Relaxed point defects in Zr3NbC4 (R-3m)

Each is one defect in a periodic cell, named by the atoms that it adds and removes. Nearby atoms may have rearranged, and its site needn't be the most stable one. Unless it was free, the lattice is the bulk crystal's, which may come from another functional.

Bi in place of one Zr atom (BiC36Nb9Zr26), relaxed in PBEsol:
72
Lattice="9.7761 0 0 -4.888 -8.4663 0 13.0347 7.5256 -10.6552" pbc="T T T"
Zr 11.409 -0.937 -10.65
Zr 9.781 1.883 -10.65
Zr 13.037 1.883 -10.651
Zr 8.164 -0.931 -10.629
Zr 14.654 -0.931 -10.627
Zr 16.298 1.898 -10.631
Zr 11.409 4.69 -10.627
Zr 14.681 4.699 -10.631
Zr 17.915 4.699 -10.628
C 6.522 -1.879 -9.298
C 9.784 -1.877 -9.287
C 13.034 -1.879 -9.29
C 8.154 0.945 -9.287
C 11.409 0.943 -9.303
C 14.663 0.946 -9.292
C 9.778 3.761 -9.29
C 13.039 3.759 -9.292
C 16.298 3.766 -9.287
Zr 9.782 0.004 -7.953
Zr 13.037 -0.002 -7.959
Zr 11.405 2.825 -7.959
Zr 4.89 -2.821 -7.945
Zr 8.152 -2.822 -7.949
Zr 11.411 -2.815 -7.939
Zr 6.52 0.005 -7.949
Zr 8.156 2.823 -7.939
Zr 14.669 2.825 -7.948
C 3.264 -3.76 -6.568
C 6.518 -3.762 -6.581
C 9.782 -3.762 -6.579
C 4.889 -0.941 -6.581
C 8.149 -0.94 -6.578
C 11.412 -0.939 -6.58
C 6.521 1.886 -6.579
C 9.781 1.887 -6.58
C 13.038 1.883 -6.584
Nb 6.508 -1.887 -5.358
Nb 9.791 -1.889 -5.358
Nb 8.148 0.957 -5.358
Nb 11.425 0.952 -5.353
Nb 14.648 0.953 -5.35
Nb 13.037 3.743 -5.35
Nb 13.038 -1.877 -5.331
Nb 9.782 3.763 -5.331
Nb 16.295 3.764 -5.33
C 8.15 -2.875 -4.153
C 6.473 0.029 -4.153
C 9.829 0.03 -4.152
C 4.896 -2.818 -4.083
C 11.404 -2.818 -4.081
C 13.039 0.001 -4.084
C 8.149 2.819 -4.081
C 11.408 2.825 -4.084
C 14.668 2.824 -4.082
Zr 3.262 -3.761 -2.703
Zr 6.509 -3.773 -2.701
Zr 9.79 -3.774 -2.702
Zr 4.875 -0.943 -2.701
Zr 11.425 -0.942 -2.703
Zr 6.515 1.899 -2.702
Zr 9.785 1.899 -2.703
Zr 13.038 1.883 -2.708
Bi 8.151 -0.938 -2.59
C 1.629 -4.704 -1.364
C 4.895 -4.705 -1.362
C 8.149 -4.692 -1.367
C 3.261 -1.875 -1.362
C 4.899 0.937 -1.367
C 11.402 0.938 -1.365
C 3.263 -7.433 -1.29
C 0.083 -1.924 -1.29
C 6.441 -1.925 -1.292

Bi in place of one Nb atom (BiC36Nb8Zr27), relaxed in PBEsol:
72
Lattice="9.7761 0 0 -4.888 -8.4663 0 13.0347 7.5256 -10.6552" pbc="T T T"
Zr 8.152 -0.938 -10.652
Zr 14.668 -0.938 -10.654
Zr 13.038 1.883 -10.654
Zr 11.409 4.705 -10.654
Zr 16.302 1.883 -10.639
Zr 14.67 4.71 -10.639
C 6.52 -1.88 -9.273
C 9.778 -1.883 -9.299
C 13.04 -1.884 -9.3
C 8.146 0.944 -9.299
C 11.411 0.944 -9.311
C 14.671 0.943 -9.297
C 9.777 3.769 -9.3
C 13.04 3.768 -9.297
C 16.298 3.765 -9.293
Zr 4.874 -2.83 -7.971
Zr 8.169 -2.83 -7.968
Zr 11.411 -2.822 -7.956
Zr 6.522 0.023 -7.968
Zr 9.8 0.014 -7.98
Zr 13.019 0.012 -7.98
Zr 8.15 2.827 -7.956
Zr 11.408 2.802 -7.98
Zr 14.671 2.826 -7.955
C 3.258 -3.763 -6.574
C 9.785 -3.763 -6.572
C 8.259 -0.876 -6.613
C 11.409 -0.933 -6.578
C 14.562 -0.875 -6.614
C 6.521 1.89 -6.572
C 9.784 1.881 -6.578
C 13.033 1.88 -6.575
C 11.411 4.582 -6.614
Nb 1.631 -4.703 -5.317
Bi 6.522 -1.879 -5.326
Nb 9.826 -1.879 -5.328
Nb 12.992 -1.881 -5.324
Nb 11.41 0.943 -5.336
Nb 8.174 0.982 -5.328
Nb 14.645 0.98 -5.327
Nb 9.756 3.726 -5.324
Nb 13.059 3.727 -5.327
C 11.409 -2.826 -4.074
C 9.783 0.004 -4.079
C 13.032 0.005 -4.08
C 8.145 2.827 -4.074
C 11.408 2.818 -4.08
C 14.673 2.827 -4.078
C 4.782 -2.883 -4.04
C 8.255 -2.883 -4.038
C 6.519 0.124 -4.038
Zr 1.634 -6.561 -2.672
Zr 0.023 -3.771 -2.672
Zr 3.242 -3.772 -2.673
Zr 6.52 -3.782 -2.685
Zr 4.873 -0.929 -2.685
Zr 8.167 -0.929 -2.682
Zr 11.407 -0.936 -2.697
Zr 9.781 1.88 -2.697
Zr 13.035 1.881 -2.698
C 4.895 -4.703 -1.354
C 8.146 -4.702 -1.356
C 3.263 -1.876 -1.354
C 6.521 -1.879 -1.379
C 9.777 -1.875 -1.353
C 4.89 0.939 -1.356
C 8.153 0.938 -1.353
C 11.407 0.942 -1.359
C 1.631 -4.703 -1.342
Zr 6.516 -5.642 -0.014
Zr 4.889 -2.821 -0.001
Zr 3.26 -0.003 -0.014

Bi in place of one C atom (BiC35Nb9Zr27), relaxed in PBEsol:
72
Lattice="9.7761 0 0 -4.888 -8.4663 0 13.0347 7.5256 -10.6552" pbc="T T T"
Zr 17.93 4.707 -10.652
C 9.784 -1.881 -9.309
C 13.043 -1.878 -9.302
C 8.151 0.947 -9.309
C 11.445 0.964 -9.339
C 14.631 0.957 -9.345
C 13.032 3.726 -9.345
C 9.784 3.768 -9.302
C 16.299 3.766 -9.303
C 11.402 6.583 -9.319
Zr 9.926 0.086 -8.098
Zr 16.153 0.088 -8.099
Zr 13.041 5.479 -8.099
Zr 4.881 -2.826 -7.977
Zr 11.422 -2.827 -7.974
Zr 8.151 2.839 -7.974
Zr 13.04 -0.004 -7.944
Zr 11.405 2.829 -7.944
Zr 14.671 2.826 -7.943
C 3.261 -3.761 -6.584
C 6.5 -3.774 -6.573
C 9.803 -3.776 -6.578
C 4.87 -0.95 -6.573
C 11.433 -0.954 -6.576
C 6.519 1.911 -6.578
C 9.778 1.912 -6.576
C 13.038 1.883 -6.578
Bi 8.152 -0.938 -6.446
Nb 1.637 -4.699 -5.325
Nb 4.888 -4.702 -5.318
Nb 8.149 -4.706 -5.307
Nb 3.26 -1.883 -5.318
Nb 4.887 0.944 -5.307
Nb 11.41 0.943 -5.303
Nb 6.207 -2.061 -5.218
Nb 10.092 -2.068 -5.221
Nb 8.143 1.307 -5.221
C 8.15 -2.855 -4.087
C 6.491 0.019 -4.087
C 9.81 0.02 -4.085
C 13.035 0.016 -4.078
C 11.419 2.814 -4.078
C 14.653 2.816 -4.077
C 3.266 -5.558 -3.975
C 1.708 -2.859 -3.975
C 4.819 -2.862 -3.978
Zr 8.152 -0.938 -2.765
Zr 3.264 -3.76 -2.653
Zr 6.52 -3.774 -2.679
Zr 9.779 -3.772 -2.682
Zr 4.88 -0.932 -2.679
Zr 11.417 -0.932 -2.675
Zr 6.511 1.888 -2.682
Zr 9.789 1.887 -2.675
Zr 13.035 1.881 -2.699
C 8.147 -4.706 -1.366
C 6.522 -1.879 -1.37
C 9.774 -1.875 -1.372
C 4.886 0.942 -1.366
C 8.151 0.936 -1.372
C 11.414 0.945 -1.361
C 1.62 -4.709 -1.34
C 4.907 -4.706 -1.332
C 3.266 -1.864 -1.332
Zr 0.005 -5.642 -0.037
Zr 3.264 -5.632 -0.02
Zr 6.521 -5.628 -0.023
Zr 1.643 -2.824 -0.02
Zr 8.139 -2.819 -0.036
Zr 3.274 -0.005 -0.023
Zr 6.516 -0.008 -0.036
Zr 9.773 -0.002 -0.016
